Relaxed structures from a DFT study of these cases:
- Ag in place of one Al atom in the top plane of the Al/Rh-terminated RhAl(110) surface
- Ag in place of one Al atom 2.2 Å below the Al/Rh-terminated RhAl(110) surface
- Ag in place of one Al atom 4.3 Å below the Al/Rh-terminated RhAl(110) surface

They can include metastable forms, forms that only their symmetry keeps from distorting, and reference structures, such as a clean host or a free molecule. Many lattices were held, and may come from another functional. Learned potentials proposed many of the starting structures, and made any amorphous part.

A slab (36 Al and 36 Rh atoms), relaxed in rev-vdW-DF2 with the first 24 atoms held:
72
Lattice="8.9631 0 0 -2.9877 8.4505 0 0 0 24.1" pbc="T T F"
Rh 4.482 0 5.5
Al 1.992 0.704 5.5
Rh -0.498 1.408 5.5
Al 5.975 2.113 5.5
Rh 3.486 2.817 5.5
Al 0.996 3.521 5.5
Rh -1.494 4.225 5.5
Al 4.979 4.929 5.5
Rh 2.49 5.634 5.5
Al 0 6.338 5.5
Rh -2.49 7.042 5.5
Al 3.984 7.746 5.5
Al 0 0 7.613
Rh 6.473 0.704 7.613
Al 3.984 1.408 7.613
Rh 1.494 2.113 7.613
Al -0.996 2.817 7.613
Rh 5.477 3.521 7.613
Al 2.988 4.225 7.613
Rh 0.498 4.929 7.613
Al -1.992 5.634 7.613
Rh 4.482 6.338 7.613
Al 1.992 7.042 7.613
Rh -0.498 7.746 7.613
Rh 4.481 0 9.719
Al 1.992 0.704 9.713
Rh -0.498 1.408 9.719
Al 5.975 2.112 9.713
Rh 3.485 2.817 9.719
Al 0.996 3.521 9.713
Rh -1.494 4.225 9.719
Al 4.979 4.929 9.713
Rh 2.49 5.633 9.719
Al 0 6.338 9.713
Rh -2.49 7.042 9.719
Al 3.983 7.746 9.713
Al 0 0 11.84
Rh 6.473 0.704 11.817
Al 3.983 1.408 11.84
Rh 1.494 2.112 11.817
Al -0.996 2.816 11.84
Rh 5.477 3.521 11.817
Al 2.987 4.225 11.84
Rh 0.498 4.929 11.817
Al -1.992 5.633 11.84
Rh 4.481 6.337 11.817
Al 1.992 7.042 11.84
Rh -0.498 7.746 11.817
Rh 4.481 -0.001 13.898
Rh -0.498 1.408 13.898
Rh 3.485 2.816 13.898
Rh -1.494 4.224 13.898
Rh 2.489 5.633 13.898
Rh -2.49 7.041 13.898
Al 1.991 0.704 13.97
Al 5.975 2.112 13.97
Al 0.995 3.52 13.97
Al 4.979 4.929 13.97
Al 0 6.337 13.97
Al 3.983 7.746 13.97
Rh 6.473 0.703 15.963
Rh 1.493 2.112 15.963
Rh 5.477 3.52 15.963
Rh 0.497 4.928 15.963
Rh 4.481 6.337 15.963
Rh -0.499 7.745 15.963
Al 3.983 1.407 16.152
Al 7.966 2.816 16.152
Al 2.987 4.224 16.152
Al 6.97 5.632 16.152
Al 1.991 7.041 16.152
Al 5.974 8.449 16.152

A slab (1 Ag, 35 Al and 36 Rh atoms), relaxed in rev-vdW-DF2 with the first 24 atoms held:
72
Lattice="8.9631 0 0 -2.9877 8.4505 0 0 0 24.1" pbc="T T F"
Rh 4.482 0 5.5
Al 1.992 0.704 5.5
Rh -0.498 1.408 5.5
Al 5.975 2.113 5.5
Rh 3.486 2.817 5.5
Al 0.996 3.521 5.5
Rh -1.494 4.225 5.5
Al 4.979 4.929 5.5
Rh 2.49 5.634 5.5
Al 0 6.338 5.5
Rh -2.49 7.042 5.5
Al 3.984 7.746 5.5
Al 0 0 7.613
Rh 6.473 0.704 7.613
Al 3.984 1.408 7.613
Rh 1.494 2.113 7.613
Al -0.996 2.817 7.613
Rh 5.477 3.521 7.613
Al 2.988 4.225 7.613
Rh 0.498 4.929 7.613
Al -1.992 5.634 7.613
Rh 4.482 6.338 7.613
Al 1.992 7.042 7.613
Rh -0.498 7.746 7.613
Rh 4.481 0 9.72
Al 1.993 0.705 9.713
Rh -0.498 1.408 9.712
Al 5.974 2.112 9.713
Rh 3.486 2.816 9.72
Al 0.999 3.521 9.714
Rh -1.493 4.225 9.713
Al 4.977 4.928 9.714
Rh 2.49 5.634 9.724
Al 0.002 6.34 9.714
Rh -2.49 7.042 9.713
Al 3.98 7.746 9.714
Rh 6.473 0.707 11.813
Rh 1.493 2.109 11.813
Al -0.994 2.818 11.833
Rh 5.482 3.52 11.815
Rh 0.502 4.932 11.813
Al -1.992 5.633 11.831
Rh 4.477 6.335 11.814
Rh -0.503 7.747 11.815
Al 5.974 8.449 11.833
Al 3.983 1.408 11.854
Al 2.992 4.213 11.862
Al 1.987 7.054 11.862
Rh 4.479 0.004 13.918
Rh -0.498 1.408 13.87
Rh 3.488 2.812 13.918
Rh -1.48 4.233 13.883
Rh 2.49 5.633 13.911
Rh 6.459 7.034 13.883
Al 2 0.707 13.982
Al 5.967 2.109 13.982
Al 0.999 3.523 13.958
Al 4.977 4.93 13.958
Al 0.002 6.337 13.958
Al 3.981 7.744 13.958
Rh 6.571 0.706 15.947
Rh 1.396 2.111 15.947
Rh 5.556 3.583 15.945
Rh -0.576 7.684 15.945
Rh 0.523 4.942 15.965
Rh 4.457 6.325 15.965
Al -0.984 2.842 16.115
Al 3.003 4.169 16.134
Al -1.992 5.633 16.132
Al 1.976 7.098 16.134
Al 5.964 8.426 16.115
Ag 3.984 1.408 16.487

A slab (1 Ag, 35 Al and 36 Rh atoms), relaxed in rev-vdW-DF2 with the first 24 atoms held:
72
Lattice="8.9631 0 0 -2.9877 8.4505 0 0 0 24.1" pbc="T T F"
Rh 4.482 0 5.5
Al 1.992 0.704 5.5
Rh -0.498 1.408 5.5
Al 5.975 2.113 5.5
Rh 3.486 2.817 5.5
Al 0.996 3.521 5.5
Rh -1.494 4.225 5.5
Al 4.979 4.929 5.5
Rh 2.49 5.634 5.5
Al 0 6.338 5.5
Rh -2.49 7.042 5.5
Al 3.984 7.746 5.5
Al 0 0 7.613
Rh 6.473 0.704 7.613
Al 3.984 1.408 7.613
Rh 1.494 2.113 7.613
Al -0.996 2.817 7.613
Rh 5.477 3.521 7.613
Al 2.988 4.225 7.613
Rh 0.498 4.929 7.613
Al -1.992 5.634 7.613
Rh 4.482 6.338 7.613
Al 1.992 7.042 7.613
Rh -0.498 7.746 7.613
Rh 4.491 0.001 9.714
Al 1.99 0.709 9.71
Rh 8.463 1.407 9.717
Al 5.975 2.113 9.716
Rh 3.488 2.818 9.717
Al 0.998 3.516 9.71
Rh 7.46 4.224 9.714
Al 4.981 4.932 9.719
Rh 2.497 5.638 9.713
Al 0 6.338 9.715
Rh 6.466 7.038 9.713
Al 3.982 7.744 9.719
Al 8.958 0.005 11.844
Rh 6.476 0.703 11.818
Al 3.985 1.417 11.844
Rh 1.494 2.113 11.828
Al 7.967 2.808 11.844
Rh 5.475 3.522 11.818
Al 2.993 4.221 11.844
Rh 0.514 4.883 11.764
Rh 4.482 6.338 11.815
Rh -0.514 7.792 11.764
Al -1.97 5.643 11.875
Al 1.97 7.033 11.875
Rh 4.517 0.067 13.918
Rh -0.496 1.409 13.918
Rh 3.484 2.816 13.918
Rh 7.434 4.158 13.918
Rh 2.559 5.603 13.921
Rh 6.404 7.073 13.922
Al 2 0.683 13.987
Al 5.976 2.113 13.989
Al 0.989 3.542 13.987
Al 4.985 4.926 13.987
Ag 0 6.338 13.958
Al 3.979 7.75 13.988
Rh 6.479 0.704 16
Rh 1.494 2.113 15.99
Rh 5.473 3.522 16
Rh 4.482 6.338 16.006
Rh 0.525 4.851 16.065
Al -1.962 5.645 16.112
Al 1.962 7.031 16.111
Rh -0.524 7.824 16.065
Al 8.953 0.009 16.179
Al 3.987 1.423 16.176
Al 7.965 2.802 16.176
Al 2.998 4.216 16.179

A slab (1 Ag, 35 Al and 36 Rh atoms), relaxed in rev-vdW-DF2 with the first 24 atoms held:
72
Lattice="8.9631 0 0 -2.9877 8.4505 0 0 0 24.1" pbc="T T F"
Rh 4.482 0 5.5
Al 1.992 0.704 5.5
Rh -0.498 1.408 5.5
Al 5.975 2.113 5.5
Rh 3.486 2.817 5.5
Al 0.996 3.521 5.5
Rh -1.494 4.225 5.5
Al 4.979 4.929 5.5
Rh 2.49 5.634 5.5
Al 0 6.338 5.5
Rh -2.49 7.042 5.5
Al 3.984 7.746 5.5
Al 0 0 7.613
Rh 6.473 0.704 7.613
Al 3.984 1.408 7.613
Rh 1.494 2.113 7.613
Al -0.996 2.817 7.613
Rh 5.477 3.521 7.613
Al 2.988 4.225 7.613
Rh 0.498 4.929 7.613
Al -1.992 5.634 7.613
Rh 4.482 6.338 7.613
Al 1.992 7.042 7.613
Rh -0.498 7.746 7.613
Rh 4.482 0 9.732
Al 1.991 0.698 9.724
Rh 8.461 1.409 9.71
Al 5.979 2.11 9.724
Rh 3.5 2.773 9.659
Rh -1.494 4.225 9.704
Rh 2.476 5.677 9.659
Al -0.004 6.341 9.724
Rh -2.486 7.042 9.71
Al 3.985 7.753 9.724
Al 1.016 3.53 9.751
Al 4.959 4.92 9.751
Rh 6.468 0.702 11.841
Rh 1.443 2.043 11.842
Rh 5.559 3.499 11.843
Rh 0.416 4.952 11.843
Rh 4.533 6.407 11.842
Rh -0.493 7.748 11.841
Al 0 0 11.856
Al 3.973 1.44 11.859
Al -0.992 2.811 11.858
Ag 2.987 4.225 11.852
Al 6.968 5.639 11.858
Al 2.002 7.011 11.859
Rh 4.482 0 13.923
Rh 8.458 1.409 13.942
Rh -2.482 7.042 13.942
Al 1.988 0.698 13.996
Al 5.98 2.111 13.997
Rh 3.504 2.761 14.012
Al 1.019 3.532 13.975
Rh -1.494 4.225 13.951
Al 4.956 4.919 13.975
Rh 2.472 5.69 14.012
Al -0.005 6.339 13.998
Al 3.988 7.752 13.996
Rh 6.472 0.703 16
Rh 1.474 2.11 16.004
Rh 5.487 3.529 16.009
Rh 0.487 4.921 16.009
Rh 4.5 6.341 16.004
Rh -0.498 7.748 16
Al -0.001 0 16.167
Al 3.984 1.403 16.166
Al 7.965 2.817 16.164
Al 2.987 4.226 16.167
Al -1.99 5.634 16.164
Al 1.99 7.048 16.166
